Relaxed structures from a DFT study of a single Cu adatom on Cu(100) with a quarter monolayer of O

They can include metastable forms and reference structures, such as a clean host or a free molecule. Learned potentials proposed many of the starting structures, and made any amorphous part.

A clean slab (Cu80O4), relaxed in r2SCAN+rVV10 with the first 32 atoms held:
84
Lattice="10.0709 0 0 0 10.0709 0 0 0 23.8" pbc="T T F"
Cu 0 0 2
Cu 2.518 0 2
Cu 5.035 0 2
Cu 7.553 0 2
Cu 0 2.518 2
Cu 2.518 2.518 2
Cu 5.035 2.518 2
Cu 7.553 2.518 2
Cu 0 5.035 2
Cu 2.518 5.035 2
Cu 5.035 5.035 2
Cu 7.553 5.035 2
Cu 0 7.553 2
Cu 2.518 7.553 2
Cu 5.035 7.553 2
Cu 7.553 7.553 2
Cu 1.259 1.259 3.78
Cu 3.777 1.259 3.78
Cu 6.294 1.259 3.78
Cu 8.812 1.259 3.78
Cu 1.259 3.777 3.78
Cu 3.777 3.777 3.78
Cu 6.294 3.777 3.78
Cu 8.812 3.777 3.78
Cu 1.259 6.294 3.78
Cu 3.777 6.294 3.78
Cu 6.294 6.294 3.78
Cu 8.812 6.294 3.78
Cu 1.259 8.812 3.78
Cu 3.777 8.812 3.78
Cu 6.294 8.812 3.78
Cu 8.812 8.812 3.78
Cu 2.529 2.529 5.567
Cu 5.025 2.529 5.567
Cu 7.564 2.529 5.567
Cu 10.06 2.529 5.567
Cu 2.529 5.025 5.567
Cu 5.025 5.025 5.567
Cu 7.564 5.025 5.567
Cu 10.06 5.025 5.567
Cu 2.529 7.564 5.567
Cu 5.025 7.564 5.567
Cu 7.564 7.564 5.567
Cu 10.06 7.564 5.567
Cu 2.529 10.06 5.567
Cu 5.025 10.06 5.567
Cu 7.564 10.06 5.567
Cu 10.06 10.06 5.567
Cu 1.259 1.259 7.267
Cu 6.294 1.259 7.267
Cu 1.259 6.294 7.267
Cu 6.294 6.294 7.267
Cu 3.777 1.259 7.351
Cu 8.812 1.259 7.351
Cu 1.259 3.777 7.351
Cu 3.777 3.777 7.437
Cu 6.294 3.777 7.351
Cu 8.812 3.777 7.437
Cu 3.777 6.294 7.351
Cu 8.812 6.294 7.351
Cu 1.259 8.812 7.351
Cu 3.777 8.812 7.437
Cu 6.294 8.812 7.351
Cu 8.812 8.812 7.437
Cu 2.53 2.53 9.142
Cu 5.023 2.53 9.142
Cu 7.566 2.53 9.142
Cu 10.058 2.53 9.142
Cu 2.53 5.023 9.142
Cu 5.023 5.023 9.142
Cu 7.566 5.023 9.142
Cu 10.058 5.023 9.142
Cu 2.53 7.566 9.142
Cu 5.023 7.566 9.142
Cu 7.566 7.566 9.142
Cu 10.058 7.566 9.142
Cu 2.53 10.058 9.142
Cu 5.023 10.058 9.142
Cu 7.566 10.058 9.142
Cu 10.058 10.058 9.142
O 1.259 1.259 9.921
O 6.294 1.259 9.921
O 1.259 6.294 9.921
O 6.294 6.294 9.921

A clean slab (Cu80O4), relaxed in PBEsol with the first 32 atoms held:
84
Lattice="10.08 0 0 0 10.08 0 0 0 23.8214" pbc="T T F"
Cu 0 0 2.002
Cu 2.52 0 2.002
Cu 5.04 0 2.002
Cu 7.56 0 2.002
Cu 0 2.52 2.002
Cu 2.52 2.52 2.002
Cu 5.04 2.52 2.002
Cu 7.56 2.52 2.002
Cu 0 5.04 2.002
Cu 2.52 5.04 2.002
Cu 5.04 5.04 2.002
Cu 7.56 5.04 2.002
Cu 0 7.56 2.002
Cu 2.52 7.56 2.002
Cu 5.04 7.56 2.002
Cu 7.56 7.56 2.002
Cu 1.26 1.26 3.784
Cu 3.78 1.26 3.784
Cu 6.3 1.26 3.784
Cu 8.82 1.26 3.784
Cu 1.26 3.78 3.784
Cu 3.78 3.78 3.784
Cu 6.3 3.78 3.784
Cu 8.82 3.78 3.784
Cu 1.26 6.3 3.784
Cu 3.78 6.3 3.784
Cu 6.3 6.3 3.784
Cu 8.82 6.3 3.784
Cu 1.26 8.82 3.784
Cu 3.78 8.82 3.784
Cu 6.3 8.82 3.784
Cu 8.82 8.82 3.784
Cu 2.531 2.531 5.569
Cu 5.029 2.531 5.569
Cu 7.571 2.531 5.569
Cu 10.069 2.531 5.569
Cu 2.531 5.029 5.569
Cu 5.029 5.029 5.569
Cu 7.571 5.029 5.569
Cu 10.069 5.029 5.569
Cu 2.531 7.571 5.569
Cu 5.029 7.571 5.569
Cu 7.571 7.571 5.569
Cu 10.069 7.571 5.569
Cu 2.531 10.069 5.569
Cu 5.029 10.069 5.569
Cu 7.571 10.069 5.569
Cu 10.069 10.069 5.569
Cu 1.26 1.26 7.269
Cu 6.3 1.26 7.269
Cu 1.26 6.3 7.269
Cu 6.3 6.3 7.269
Cu 3.78 1.26 7.352
Cu 8.82 1.26 7.352
Cu 1.26 3.78 7.352
Cu 3.78 3.78 7.439
Cu 6.3 3.78 7.352
Cu 8.82 3.78 7.439
Cu 3.78 6.3 7.352
Cu 8.82 6.3 7.352
Cu 1.26 8.82 7.352
Cu 3.78 8.82 7.439
Cu 6.3 8.82 7.352
Cu 8.82 8.82 7.439
Cu 2.527 2.527 9.136
Cu 5.033 2.527 9.136
Cu 7.567 2.527 9.136
Cu 10.073 2.527 9.136
Cu 2.527 5.033 9.136
Cu 5.033 5.033 9.136
Cu 7.567 5.033 9.136
Cu 10.073 5.033 9.136
Cu 2.527 7.567 9.136
Cu 5.033 7.567 9.136
Cu 7.567 7.567 9.136
Cu 10.073 7.567 9.136
Cu 2.527 10.073 9.136
Cu 5.033 10.073 9.136
Cu 7.567 10.073 9.136
Cu 10.073 10.073 9.136
O 1.26 1.26 9.934
O 6.3 1.26 9.934
O 1.26 6.3 9.934
O 6.3 6.3 9.934

A clean slab (Cu80O4), relaxed in RPBE with the first 32 atoms held:
84
Lattice="10.3891 0 0 0 10.3891 0 0 0 24.5521" pbc="T T F"
Cu 0 0 2.063
Cu 2.597 0 2.063
Cu 5.194 0 2.063
Cu 7.792 0 2.063
Cu 0 2.597 2.063
Cu 2.597 2.597 2.063
Cu 5.194 2.597 2.063
Cu 7.792 2.597 2.063
Cu 0 5.194 2.063
Cu 2.597 5.194 2.063
Cu 5.194 5.194 2.063
Cu 7.792 5.194 2.063
Cu 0 7.792 2.063
Cu 2.597 7.792 2.063
Cu 5.194 7.792 2.063
Cu 7.792 7.792 2.063
Cu 1.299 1.299 3.9
Cu 3.896 1.299 3.9
Cu 6.493 1.299 3.9
Cu 9.091 1.299 3.9
Cu 1.299 3.896 3.9
Cu 3.896 3.896 3.9
Cu 6.493 3.896 3.9
Cu 9.091 3.896 3.9
Cu 1.299 6.493 3.9
Cu 3.896 6.493 3.9
Cu 6.493 6.493 3.9
Cu 9.091 6.493 3.9
Cu 1.299 9.091 3.9
Cu 3.896 9.091 3.9
Cu 6.493 9.091 3.9
Cu 9.091 9.091 3.9
Cu 2.61 2.61 5.74
Cu 5.182 2.61 5.74
Cu 7.805 2.61 5.74
Cu 10.376 2.61 5.74
Cu 2.61 5.182 5.74
Cu 5.182 5.182 5.74
Cu 7.805 5.182 5.74
Cu 10.376 5.182 5.74
Cu 2.61 7.805 5.74
Cu 5.182 7.805 5.74
Cu 7.805 7.805 5.74
Cu 10.376 7.805 5.74
Cu 2.61 10.376 5.74
Cu 5.182 10.376 5.74
Cu 7.805 10.376 5.74
Cu 10.376 10.376 5.74
Cu 1.299 1.299 7.479
Cu 6.493 1.299 7.479
Cu 1.299 6.493 7.479
Cu 6.493 6.493 7.479
Cu 3.896 1.299 7.578
Cu 9.091 1.299 7.578
Cu 1.299 3.896 7.578
Cu 6.493 3.896 7.578
Cu 3.896 6.493 7.578
Cu 9.091 6.493 7.578
Cu 1.299 9.091 7.578
Cu 6.493 9.091 7.578
Cu 3.896 3.896 7.683
Cu 9.091 3.896 7.683
Cu 3.896 9.091 7.683
Cu 9.091 9.091 7.683
Cu 2.604 2.604 9.42
Cu 5.188 2.604 9.42
Cu 7.798 2.604 9.42
Cu 10.383 2.604 9.42
Cu 2.604 5.188 9.42
Cu 5.188 5.188 9.42
Cu 7.798 5.188 9.42
Cu 10.383 5.188 9.42
Cu 2.604 7.798 9.42
Cu 5.188 7.798 9.42
Cu 7.798 7.798 9.42
Cu 10.383 7.798 9.42
Cu 2.604 10.383 9.42
Cu 5.188 10.383 9.42
Cu 7.798 10.383 9.42
Cu 10.383 10.383 9.42
O 1.299 1.299 10.225
O 6.493 1.299 10.225
O 1.299 6.493 10.225
O 6.493 6.493 10.225
